Relaxed structures from a DFT study of N on C's site at the quadruple Shockley stacking fault (4,4) on (0001) in SiC (P63mc); 4H polytype

They can include metastable forms, forms that only their symmetry keeps from distorting, and reference structures, such as a clean host or a free molecule. Many lattices were held, and may come from another functional. Learned potentials proposed many of the starting structures, and made any amorphous part.

A periodic cell with the fault and a point defect at one site (143 C, 1 N and 144 Si atoms, charge +1), relaxed in r2SCAN:
288
Lattice="9.2277 -5.3276 0 0 10.6552 0 0 0 30.1986" pbc="T T T"
Si 4.614 -2.664 0.007
Si 7.69 -2.664 0.006
Si 0 0 0.006
Si 3.076 0 0.006
Si 6.152 0 0.007
Si 1.538 2.664 0.006
Si 4.614 2.664 0.006
Si 7.69 2.664 0.006
Si 0 5.328 0.006
Si 3.076 5.328 0.007
Si 6.152 5.328 0.006
Si 1.538 7.992 0.006
C 4.614 -2.664 1.903
C 7.69 -2.664 1.902
C 0 0 1.902
C 3.076 0 1.903
C 6.152 0 1.903
C 1.538 2.664 1.903
C 4.614 2.664 1.903
C 7.69 2.664 1.902
C 0 5.328 1.903
C 3.076 5.328 1.903
C 6.152 5.328 1.903
C 1.538 7.992 1.902
Si 6.152 -3.552 2.522
Si 1.538 -0.888 2.522
Si 4.613 -0.888 2.523
Si 7.69 -0.888 2.522
Si 0 1.776 2.522
Si 3.076 1.776 2.522
Si 6.152 1.776 2.522
Si 1.538 4.44 2.523
Si 4.614 4.44 2.522
Si 7.69 4.44 2.522
Si 0 7.104 2.522
Si 3.076 7.104 2.522
C 6.152 -3.552 4.414
C 1.537 -0.888 4.415
C 4.613 -0.888 4.415
C 7.69 -0.888 4.415
C 0 1.776 4.415
C 3.075 1.776 4.414
C 6.151 1.776 4.415
C 1.537 4.439 4.415
C 4.614 4.44 4.415
C 7.69 4.44 4.415
C 0 7.104 4.414
C 3.075 7.104 4.415
Si 7.689 -4.44 5.039
Si 3.074 -1.775 5.041
Si 6.151 -1.776 5.039
Si 1.538 0.888 5.039
Si 4.614 0.888 5.039
Si 7.689 0.888 5.039
Si 0 3.551 5.04
Si 3.076 3.552 5.039
Si 6.153 3.553 5.04
Si 1.538 6.215 5.039
Si 4.613 6.216 5.039
Si 0 8.879 5.039
C 7.689 -4.44 6.94
C 3.072 -1.774 6.943
C 6.15 -1.776 6.938
C 1.537 0.888 6.94
C 4.614 0.888 6.938
C 7.689 0.886 6.938
C 0 3.548 6.943
C 3.076 3.552 6.938
C 6.154 3.553 6.943
C 1.537 6.214 6.938
C 4.613 6.216 6.938
C -0.001 8.879 6.94
Si 6.149 -3.551 7.554
Si 1.534 -0.886 7.555
Si 4.613 -0.887 7.556
Si 7.688 -0.889 7.556
Si -0.001 1.772 7.555
Si 3.078 1.777 7.554
Si 6.152 1.775 7.556
Si 1.539 4.439 7.556
Si 4.613 4.441 7.556
Si 7.692 4.441 7.555
Si -0.001 7.1 7.554
Si 3.074 7.103 7.556
C 6.15 -3.551 9.448
C 4.612 -0.887 9.449
C 7.689 -0.89 9.449
C 3.077 1.776 9.448
C 6.153 1.776 9.449
C 1.537 4.437 9.449
C 4.615 4.44 9.449
C -0.001 7.101 9.448
C 3.074 7.104 9.449
C 1.531 -0.885 9.466
C -0.001 1.768 9.467
C 7.695 4.443 9.466
Si 9.227 5.327 10.046
Si 4.611 -2.663 10.071
Si 7.683 -2.663 10.068
Si 3.08 0.004 10.068
Si 6.151 -0.001 10.07
Si 1.543 2.665 10.068
Si 4.615 2.665 10.071
Si 7.691 2.657 10.068
Si -0.001 5.325 10.071
Si 3.075 5.327 10.071
Si 6.147 5.332 10.068
Si 1.536 7.985 10.068
C 4.614 -2.664 11.961
C 7.701 -2.679 11.959
N 0 -0.001 11.963
C 3.057 -0.004 11.959
C 6.151 -0.001 11.96
C 1.525 2.649 11.959
C 4.613 2.663 11.96
C 7.695 2.681 11.959
C 0 5.327 11.961
C 3.076 5.327 11.96
C 6.169 5.324 11.959
C 1.531 8.008 11.959
Si 6.151 -1.778 12.593
Si 1.557 0.898 12.598
Si 4.612 0.889 12.593
Si 7.691 0.888 12.593
Si 3.076 3.549 12.593
Si 6.147 3.549 12.595
Si -0.001 3.556 12.595
Si 1.535 6.215 12.593
Si 4.615 6.217 12.593
Si 7.67 6.226 12.598
Si -0.001 8.856 12.598
Si 3.079 8.876 12.595
C 7.702 -4.448 14.46
C 6.154 -1.777 14.472
C 1.525 0.88 14.46
C 4.611 0.885 14.472
C 7.689 0.89 14.472
C -0.001 3.552 14.473
C 3.073 3.55 14.472
C 6.15 3.55 14.473
C 1.538 6.217 14.472
C 4.616 6.213 14.472
C -0.001 8.893 14.46
C 3.077 8.878 14.473
Si 6.15 -3.552 15.107
Si 4.615 -0.89 15.112
Si 7.69 -0.887 15.112
Si 0 1.781 15.113
Si 3.076 1.776 15.107
Si 6.149 1.774 15.112
Si 1.537 4.441 15.112
Si 4.612 4.437 15.112
Si 7.684 4.436 15.113
Si 0 7.102 15.107
Si 3.077 7.102 15.112
Si 1.543 9.763 15.113
C 6.155 -3.555 16.993
C 4.614 -0.89 16.997
C 7.69 -0.888 16.997
C 0 1.775 16.995
C 3.072 1.773 16.993
C 6.15 1.775 16.997
C 1.537 4.44 16.997
C 4.613 4.437 16.997
C 7.69 4.439 16.995
C 0 7.107 16.993
C 3.077 7.102 16.997
C 1.537 9.766 16.995
Si 7.69 -4.441 17.63
Si 3.077 -1.778 17.629
Si 6.153 -1.777 17.628
Si 1.537 0.886 17.63
Si 4.613 0.886 17.628
Si 7.689 0.889 17.628
Si 0 3.553 17.629
Si 3.074 3.551 17.628
Si 6.15 3.55 17.629
Si 1.538 6.216 17.628
Si 4.615 6.213 17.628
Si 0 8.879 17.63
C 3.075 -1.776 19.509
C 6.152 -1.778 19.508
C 1.537 0.887 19.509
C 4.613 0.887 19.508
C 7.69 0.888 19.508
C 0 3.551 19.509
C 3.075 3.55 19.509
C 6.152 3.551 19.509
C 1.537 6.215 19.508
C 4.614 6.215 19.508
C 7.69 6.214 19.509
C 0 8.879 19.509
Si 7.689 -2.665 20.142
Si 0 -0.001 20.142
Si 3.076 -0.001 20.142
Si 6.152 -0.001 20.14
Si 1.538 2.663 20.142
Si 4.614 2.663 20.141
Si 7.689 2.663 20.142
Si 0 5.327 20.141
Si 3.076 5.327 20.14
Si 6.151 5.327 20.142
Si 1.538 7.991 20.142
Si 4.614 7.99 20.141
C 4.613 -2.664 22.024
C 7.689 -2.665 22.024
C 0 -0.001 22.025
C 3.075 0 22.024
C 6.152 -0.001 22.023
C 1.538 2.663 22.024
C 4.614 2.663 22.024
C 7.69 2.663 22.024
C 0 5.327 22.024
C 3.076 5.327 22.024
C 6.152 5.327 22.024
C 1.537 7.991 22.024
Si 6.151 -3.552 22.654
Si 1.538 -0.889 22.654
Si 4.614 -0.889 22.654
Si 7.689 -0.889 22.654
Si 0 1.775 22.654
Si 3.076 1.775 22.654
Si 6.152 1.775 22.654
Si 1.538 4.439 22.654
Si 4.614 4.439 22.654
Si 7.689 4.439 22.654
Si 0 7.103 22.654
Si 3.075 7.103 22.654
C 6.152 -3.552 24.539
C 1.538 -0.888 24.539
C 4.614 -0.888 24.538
C 7.69 -0.889 24.538
C 0 1.775 24.539
C 3.076 1.776 24.539
C 6.152 1.775 24.538
C 1.538 4.439 24.538
C 4.614 4.44 24.538
C 7.69 4.439 24.538
C 0 7.103 24.539
C 3.076 7.103 24.538
Si 7.689 -4.44 25.171
Si 3.076 -1.776 25.171
Si 6.151 -1.776 25.171
Si 1.538 0.888 25.172
Si 4.614 0.888 25.171
Si 7.69 0.887 25.171
Si 0 3.551 25.171
Si 3.076 3.552 25.171
Si 6.152 3.551 25.171
Si 1.538 6.215 25.171
Si 4.613 6.215 25.171
Si 0 8.879 25.171
C 7.69 -4.44 27.064
C 3.076 -1.776 27.064
C 6.152 -1.776 27.064
C 1.538 0.888 27.064
C 4.614 0.888 27.064
C 7.69 0.888 27.064
C 0 3.552 27.064
C 3.076 3.552 27.064
C 6.152 3.552 27.064
C 1.538 6.215 27.064
C 4.614 6.216 27.064
C 0 8.879 27.064
Si 6.152 -3.552 27.688
Si 1.538 -0.888 27.688
Si 4.614 -0.888 27.688
Si 7.69 -0.888 27.688
Si 0 1.776 27.688
Si 3.076 1.776 27.688
Si 6.152 1.776 27.688
Si 1.538 4.44 27.688
Si 4.614 4.44 27.688
Si 7.69 4.44 27.688
Si 0 7.103 27.688
Si 3.076 7.103 27.688
C 6.152 -3.551 29.576
C 1.538 -0.888 29.576
C 4.614 -0.888 29.576
C 7.69 -0.888 29.576
C 0 1.776 29.576
C 3.076 1.776 29.576
C 6.152 1.776 29.576
C 1.538 4.44 29.576
C 4.614 4.44 29.576
C 7.69 4.44 29.576
C 0 7.104 29.576
C 3.076 7.104 29.576

A periodic cell with the fault and a point defect at one site (143 C, 1 N and 144 Si atoms, charge +1), relaxed in r2SCAN:
288
Lattice="9.2277 -5.3276 0 0 10.6552 0 0 0 30.1986" pbc="T T T"
Si 4.612 -2.663 0.012
Si 7.692 -2.661 0.012
Si 3.076 -0.021 0.016
Si 6.156 -0.002 0.013
Si 1.52 2.675 0.016
Si 4.633 2.675 0.016
Si 7.688 2.666 0.012
Si 0 5.325 0.012
Si 3.076 5.333 0.013
Si 6.153 5.326 0.012
Si 9.224 5.326 0.013
Si 1.541 7.992 0.012
C 4.614 -2.661 1.897
C 7.693 -2.664 1.898
C 3.076 0.013 1.885
C 6.155 -0.001 1.897
C 1.549 2.658 1.885
C 4.604 2.658 1.885
C 7.688 2.663 1.898
C 0.003 5.326 1.897
C 3.076 5.331 1.897
C 6.15 5.326 1.897
C 9.226 5.327 1.897
C 1.539 7.995 1.898
Si 6.152 -3.551 2.529
Si 9.226 -3.556 2.528
Si 4.619 -0.887 2.528
Si 7.693 -0.889 2.531
Si 3.076 1.776 2.539
Si 6.155 1.772 2.528
Si 1.541 4.444 2.528
Si 4.612 4.444 2.528
Si 7.688 4.439 2.531
Si 0.001 7.104 2.529
Si 3.077 7.107 2.531
Si 1.533 9.768 2.528
C 6.153 -3.551 4.408
C 1.541 -0.886 4.406
C 4.612 -0.886 4.406
C 7.69 -0.887 4.409
C 0.003 1.777 4.406
C 3.077 1.776 4.41
C 6.15 1.777 4.406
C 1.539 4.438 4.406
C 4.614 4.438 4.406
C 7.691 4.44 4.409
C 0.001 7.104 4.408
C 3.077 7.104 4.409
Si 7.691 -4.439 5.046
Si 3.077 -1.776 5.047
Si 6.152 -1.775 5.046
Si 1.538 0.888 5.048
Si 4.615 0.888 5.048
Si 7.69 0.889 5.046
Si 0 3.553 5.047
Si 3.077 3.553 5.049
Si 6.153 3.553 5.047
Si 1.538 6.216 5.046
Si 4.615 6.216 5.046
Si 0.001 8.88 5.046
C 7.691 -4.439 6.932
C 3.077 -1.776 6.933
C 6.152 -1.775 6.933
C 1.539 0.888 6.934
C 4.615 0.888 6.934
C 7.69 0.889 6.933
C 0.001 3.552 6.933
C 3.077 3.552 6.934
C 6.153 3.552 6.933
C 1.539 6.215 6.933
C 4.615 6.215 6.933
C 0.002 8.88 6.932
Si 6.153 -3.551 7.563
Si 1.539 -0.888 7.564
Si 4.614 -0.888 7.564
Si 7.69 -0.887 7.563
Si 0.001 1.777 7.565
Si 3.077 1.776 7.565
Si 6.153 1.777 7.564
Si 1.538 4.44 7.564
Si 4.615 4.44 7.564
Si 7.691 4.44 7.563
Si 0.001 7.104 7.563
Si 3.077 7.103 7.563
C 6.153 -3.551 9.446
C 1.539 -0.887 9.446
C 4.615 -0.887 9.446
C 7.69 -0.887 9.446
C 0.001 1.776 9.446
C 3.077 1.776 9.446
C 6.153 1.776 9.446
C 1.539 4.44 9.446
C 4.615 4.44 9.446
C 7.691 4.44 9.446
C 0.001 7.104 9.446
C 3.077 7.104 9.446
Si 4.615 -2.663 10.076
Si 7.691 -2.663 10.076
Si 0.001 0.001 10.077
Si 3.077 0 10.077
Si 6.153 0.001 10.077
Si 1.539 2.664 10.077
Si 4.615 2.664 10.077
Si 7.691 2.665 10.077
Si 0.001 5.328 10.076
Si 3.077 5.328 10.077
Si 6.153 5.328 10.076
Si 1.539 7.992 10.076
C 4.615 -2.664 11.961
C 7.691 -2.663 11.961
C 0.001 0 11.962
C 3.077 0 11.962
C 6.153 0 11.962
C 1.539 2.664 11.962
C 4.615 2.664 11.962
C 7.691 2.664 11.961
C 0.001 5.328 11.961
C 3.077 5.328 11.961
C 6.153 5.328 11.961
C 1.539 7.992 11.961
Si 7.691 -4.439 12.589
Si 3.077 -1.776 12.589
Si 6.153 -1.775 12.589
Si 1.539 0.888 12.589
Si 4.615 0.888 12.589
Si 7.69 0.888 12.589
Si 0.001 3.552 12.589
Si 3.077 3.552 12.589
Si 6.153 3.552 12.589
Si 1.539 6.216 12.589
Si 4.615 6.216 12.589
Si 0.001 8.88 12.589
C 7.69 -4.439 14.476
C 3.077 -1.776 14.476
C 6.152 -1.776 14.476
C 1.539 0.888 14.476
C 4.615 0.888 14.476
C 7.69 0.888 14.476
C 0.001 3.552 14.476
C 3.077 3.552 14.476
C 6.153 3.552 14.476
C 1.539 6.216 14.475
C 4.615 6.216 14.476
C 0.001 8.88 14.476
Si 6.153 -3.552 15.106
Si 1.539 -0.888 15.106
Si 4.614 -0.888 15.106
Si 7.69 -0.888 15.106
Si 0.001 1.776 15.106
Si 3.077 1.776 15.106
Si 6.152 1.776 15.106
Si 1.539 4.44 15.106
Si 4.615 4.44 15.106
Si 7.691 4.44 15.106
Si 0.001 7.104 15.106
Si 3.077 7.104 15.106
C 6.152 -3.552 17
C 1.538 -0.888 17
C 4.614 -0.888 17
C 7.69 -0.888 17
C 0 1.776 17
C 3.076 1.776 17
C 6.152 1.776 17
C 1.538 4.44 17
C 4.614 4.44 17
C 7.69 4.439 17
C 0 7.103 17
C 3.076 7.103 17
Si 7.69 -4.44 17.622
Si 3.076 -1.776 17.622
Si 6.152 -1.776 17.622
Si 1.538 0.888 17.622
Si 4.614 0.888 17.622
Si 7.69 0.888 17.622
Si 0 3.552 17.622
Si 3.076 3.552 17.622
Si 6.152 3.552 17.622
Si 1.538 6.216 17.622
Si 4.614 6.216 17.622
Si 0 8.879 17.622
C 7.689 -4.44 19.513
C 3.076 -1.776 19.513
C 6.152 -1.776 19.513
C 1.538 0.888 19.513
C 4.614 0.888 19.513
C 7.69 0.887 19.513
C 0 3.551 19.513
C 3.076 3.551 19.513
C 6.151 3.551 19.513
C 1.538 6.215 19.513
C 4.613 6.215 19.513
C -0.001 8.879 19.513
Si 4.614 -2.664 20.135
Si 7.69 -2.664 20.135
Si 0 0 20.135
Si 3.076 0 20.135
Si 6.152 0 20.135
Si 1.538 2.663 20.135
Si 4.614 2.663 20.135
Si 7.689 2.663 20.135
Si 0 5.327 20.135
Si 3.076 5.327 20.135
Si 6.151 5.327 20.135
Si 1.538 7.991 20.135
C 4.614 -2.663 22.029
C 7.69 -2.664 22.029
C 0 0 22.028
C 3.075 0 22.029
C 6.151 0 22.028
C 1.538 2.663 22.029
C 4.613 2.664 22.029
C 7.689 2.663 22.029
C 0 5.327 22.029
C 3.075 5.328 22.028
C 6.151 5.327 22.029
C 1.537 7.992 22.029
Si 6.151 -3.552 22.648
Si 1.537 -0.888 22.648
Si 4.614 -0.887 22.648
Si 7.689 -0.888 22.647
Si 0 1.775 22.648
Si 3.076 1.776 22.646
Si 6.151 1.775 22.648
Si 1.538 4.439 22.648
Si 4.613 4.439 22.648
Si 7.689 4.439 22.647
Si -0.001 7.103 22.648
Si 3.076 7.104 22.647
C 6.151 -3.552 24.542
C 1.538 -0.886 24.545
C 4.613 -0.886 24.545
C 7.689 -0.888 24.541
C 0.001 1.775 24.544
C 3.076 1.776 24.544
C 6.15 1.775 24.545
C 1.539 4.439 24.545
C 4.612 4.439 24.545
C 7.689 4.44 24.541
C 0 7.104 24.542
C 3.075 7.103 24.541
Si 7.689 -4.44 25.165
Si 6.152 -1.776 25.165
Si 9.226 -1.775 25.165
Si 1.539 0.889 25.165
Si 4.612 0.889 25.165
Si 7.69 0.888 25.165
Si 3.075 3.55 25.165
Si 6.153 3.552 25.165
Si 1.538 6.216 25.165
Si 4.613 6.216 25.166
Si -0.001 8.879 25.166
Si 3.075 8.878 25.165
C 7.691 -4.439 27.064
C 6.151 -1.775 27.064
C 9.227 -1.775 27.063
C 1.544 0.891 27.081
C 4.608 0.891 27.081
C 7.688 0.889 27.064
C 3.076 3.545 27.081
C 6.153 3.553 27.063
C 1.538 6.214 27.064
C 4.614 6.214 27.064
C 0.001 8.881 27.064
C 3.076 8.878 27.063
Si 6.152 -3.551 27.683
Si 9.223 -3.548 27.68
Si 4.613 -0.893 27.68
Si 7.688 -0.887 27.683
Si 3.076 1.776 27.657
Si 6.156 1.78 27.68
Si 1.532 4.442 27.68
Si 4.619 4.442 27.68
Si 7.691 4.441 27.684
Si 0 7.104 27.683
Si 3.076 7.102 27.683
Si 1.539 9.762 27.68
C 6.152 -3.551 29.572
C 1.545 -0.87 29.57
C 4.608 -0.87 29.57
C 7.69 -0.888 29.572
C 0.018 1.773 29.57
N 3.076 1.776 29.571
C 6.134 1.773 29.57
C 1.55 4.426 29.57
C 4.602 4.426 29.57
C 7.69 4.44 29.572
C 0 7.104 29.572
C 3.076 7.104 29.572

A periodic cell with the fault and a point defect at one site (143 C, 1 N and 144 Si atoms, charge +1), relaxed in r2SCAN:
288
Lattice="9.2277 -5.3276 0 0 10.6552 0 0 0 30.1986" pbc="T T T"
Si 4.611 -2.663 0.004
Si 7.683 -2.662 0.002
Si 3.081 0.005 0.002
Si 6.152 0 0.004
Si 1.545 2.665 0.002
Si 4.616 2.665 0.004
Si 7.692 2.657 0.002
Si 0 5.325 0.004
Si 3.076 5.328 0.004
Si 6.147 5.333 0.002
Si 1.536 7.985 0.002
C 4.612 -2.663 1.899
C 7.694 -2.682 1.897
N 0 0 1.898
C 3.058 0.005 1.897
C 6.151 0 1.898
C 1.534 2.646 1.897
C 4.616 2.665 1.899
C 7.703 2.676 1.897
C 0 5.325 1.899
C 3.076 5.328 1.898
C 6.17 5.333 1.897
C 1.524 8.004 1.897
Si 6.146 -3.548 2.533
Si 1.558 -0.9 2.532
Si 4.612 -0.888 2.529
Si 7.691 -0.889 2.529
Si 0 1.799 2.532
Si 3.082 1.779 2.533
Si 6.152 1.778 2.529
Si 1.537 4.438 2.529
Si 4.616 4.439 2.529
Si 7.67 4.428 2.532
Si 0 7.097 2.533
Si 3.075 7.105 2.529
C 6.15 -3.551 4.41
C 1.525 -0.881 4.395
C 4.611 -0.886 4.408
C 7.689 -0.891 4.408
C 0 1.761 4.395
C 3.077 1.777 4.41
C 6.154 1.777 4.408
C 1.538 4.437 4.408
C 4.616 4.441 4.408
C 7.702 4.447 4.395
C 0 7.101 4.41
C 3.073 7.104 4.408
Si 7.684 -4.437 5.049
Si 3.076 -1.776 5.043
Si 6.149 -1.775 5.049
Si 1.543 0.891 5.049
Si 4.615 0.889 5.049
Si 7.689 0.886 5.049
Si 0 3.553 5.043
Si 3.077 3.553 5.049
Si 6.151 3.552 5.043
Si 1.537 6.213 5.049
Si 4.612 6.217 5.049
Si 0 8.873 5.049
C 7.69 -4.44 6.931
C 3.072 -1.774 6.929
C 6.15 -1.776 6.933
C 1.537 0.888 6.931
C 4.614 0.889 6.933
C 7.69 0.887 6.933
C 0 3.547 6.928
C 3.077 3.552 6.933
C 6.155 3.554 6.929
C 1.537 6.214 6.933
C 4.613 6.217 6.933
C 0 8.88 6.931
Si 6.15 -3.551 7.565
Si 1.537 -0.888 7.566
Si 4.613 -0.887 7.564
Si 7.689 -0.889 7.564
Si 0 1.775 7.566
Si 3.077 1.777 7.565
Si 6.153 1.776 7.564
Si 1.538 4.438 7.564
Si 4.614 4.441 7.564
Si 7.69 4.44 7.566
Si 0 7.102 7.565
Si 3.074 7.104 7.564
C 6.152 -3.552 9.445
C 1.538 -0.888 9.445
C 4.613 -0.888 9.445
C 7.69 -0.888 9.445
C 0 1.776 9.445
C 3.076 1.776 9.445
C 6.152 1.777 9.445
C 1.537 4.439 9.445
C 4.615 4.44 9.445
C 7.69 4.44 9.445
C 0 7.104 9.445
C 3.076 7.104 9.445
Si 4.614 -2.664 10.077
Si 7.69 -2.664 10.078
Si 0 0 10.079
Si 3.076 0 10.078
Si 6.152 0 10.076
Si 1.538 2.664 10.078
Si 4.614 2.664 10.077
Si 7.69 2.664 10.078
Si 0 5.328 10.077
Si 3.076 5.328 10.076
Si 6.152 5.328 10.078
Si 1.538 7.992 10.078
C 4.614 -2.664 11.96
C 7.69 -2.664 11.96
C 0 0 11.961
C 3.076 0 11.961
C 6.152 0 11.96
C 1.538 2.664 11.961
C 4.614 2.664 11.96
C 7.69 2.664 11.961
C 0 5.328 11.96
C 3.076 5.328 11.96
C 6.152 5.328 11.961
C 1.538 7.992 11.961
Si 7.69 -4.439 12.591
Si 3.076 -1.776 12.59
Si 6.152 -1.776 12.59
Si 1.539 0.888 12.591
Si 4.614 0.888 12.59
Si 7.69 0.888 12.59
Si 0 3.552 12.59
Si 3.076 3.552 12.59
Si 6.152 3.552 12.59
Si 1.538 6.216 12.59
Si 4.614 6.216 12.59
Si 0 8.88 12.591
C 7.691 -4.439 14.475
C 3.077 -1.775 14.475
C 6.153 -1.775 14.474
C 1.539 0.888 14.475
C 4.615 0.888 14.474
C 7.691 0.888 14.474
C 0.001 3.552 14.474
C 3.077 3.552 14.474
C 6.153 3.552 14.475
C 1.539 6.216 14.474
C 4.615 6.216 14.474
C 0.001 8.88 14.475
Si 6.153 -3.551 15.107
Si 1.539 -0.887 15.108
Si 4.615 -0.887 15.107
Si 7.691 -0.887 15.107
Si 0.001 1.776 15.107
Si 3.077 1.776 15.107
Si 6.153 1.776 15.107
Si 1.539 4.44 15.107
Si 4.615 4.44 15.107
Si 7.691 4.44 15.107
Si 0.001 7.104 15.107
Si 3.077 7.104 15.107
C 6.153 -3.551 17
C 1.539 -0.887 17
C 4.615 -0.887 17
C 7.691 -0.887 17
C 0.001 1.777 17
C 3.077 1.777 17
C 6.153 1.777 17
C 1.539 4.44 17
C 4.615 4.44 17
C 7.691 4.44 17
C 0.001 7.104 17
C 3.077 7.104 17
Si 7.691 -4.439 17.624
Si 3.077 -1.775 17.624
Si 6.153 -1.775 17.624
Si 1.539 0.889 17.624
Si 4.615 0.889 17.624
Si 7.691 0.889 17.624
Si 0.001 3.552 17.624
Si 3.077 3.553 17.624
Si 6.153 3.552 17.624
Si 1.539 6.216 17.624
Si 4.615 6.216 17.624
Si 0.001 8.88 17.624
C 7.691 -4.439 19.513
C 3.077 -1.775 19.513
C 6.153 -1.775 19.513
C 1.539 0.889 19.513
C 4.615 0.889 19.513
C 7.691 0.889 19.513
C 0.001 3.552 19.513
C 3.077 3.553 19.513
C 6.153 3.552 19.513
C 1.539 6.216 19.513
C 4.615 6.216 19.513
C 0.001 8.88 19.513
Si 4.615 -2.663 20.137
Si 7.691 -2.663 20.137
Si 0.001 0.001 20.137
Si 3.077 0.001 20.137
Si 6.153 0.001 20.137
Si 1.539 2.665 20.137
Si 4.615 2.665 20.137
Si 7.691 2.665 20.137
Si 0.001 5.328 20.137
Si 3.077 5.328 20.137
Si 6.153 5.328 20.137
Si 1.539 7.992 20.137
C 4.615 -2.663 22.029
C 7.691 -2.663 22.029
C 0.001 0.001 22.028
C 3.077 0.001 22.029
C 6.153 0.001 22.029
C 1.539 2.664 22.029
C 4.615 2.664 22.029
C 7.691 2.665 22.029
C 0.001 5.328 22.029
C 3.077 5.328 22.029
C 6.153 5.328 22.029
C 1.539 7.992 22.029
Si 0.001 1.776 22.65
Si 3.077 1.776 22.65
Si 7.691 4.44 22.65
Si 6.153 -3.551 22.65
Si 1.539 -0.887 22.65
Si 4.614 -0.887 22.65
Si 7.691 -0.887 22.65
Si 6.153 1.777 22.65
Si 1.539 4.44 22.65
Si 4.615 4.44 22.65
Si 0.001 7.104 22.65
Si 3.077 7.105 22.65
C 6.152 -3.551 24.543
C 1.538 -0.887 24.544
C 4.614 -0.888 24.544
C 7.691 -0.888 24.544
C 0.001 1.776 24.544
C 3.076 1.776 24.543
C 6.153 1.777 24.544
C 1.538 4.439 24.544
C 4.615 4.44 24.544
C 7.691 4.44 24.544
C 0 7.104 24.543
C 3.076 7.105 24.544
Si 7.69 -4.439 25.167
Si 3.075 -1.775 25.169
Si 6.152 -1.775 25.167
Si 1.539 0.888 25.168
Si 4.615 0.889 25.167
Si 7.69 0.888 25.167
Si 0 3.551 25.169
Si 3.077 3.552 25.167
Si 6.154 3.553 25.169
Si 1.538 6.216 25.167
Si 4.614 6.216 25.167
Si 0.001 8.88 25.168
C 7.69 -4.439 27.069
C 3.073 -1.774 27.072
C 6.151 -1.775 27.066
C 1.538 0.888 27.069
C 4.615 0.889 27.066
C 7.69 0.887 27.066
C 0 3.548 27.072
C 3.077 3.552 27.066
C 6.155 3.554 27.072
C 1.538 6.215 27.066
C 4.613 6.217 27.066
C 0 8.879 27.069
Si 6.15 -3.55 27.682
Si 1.535 -0.886 27.684
Si 4.614 -0.886 27.684
Si 7.689 -0.889 27.684
Si 0 1.773 27.684
Si 3.078 1.778 27.682
Si 6.153 1.776 27.684
Si 1.539 4.439 27.684
Si 4.614 4.441 27.684
Si 7.693 4.442 27.684
Si 0 7.101 27.682
Si 3.075 7.103 27.684
C 6.15 -3.55 29.575
C 1.532 -0.884 29.596
C 4.612 -0.887 29.576
C 7.689 -0.89 29.576
C 0 1.769 29.596
C 3.078 1.777 29.575
C 6.154 1.777 29.577
C 1.538 4.438 29.576
C 4.615 4.441 29.576
C 7.696 4.443 29.596
C 0 7.101 29.575
C 3.074 7.104 29.577
Si 0 0 30.179
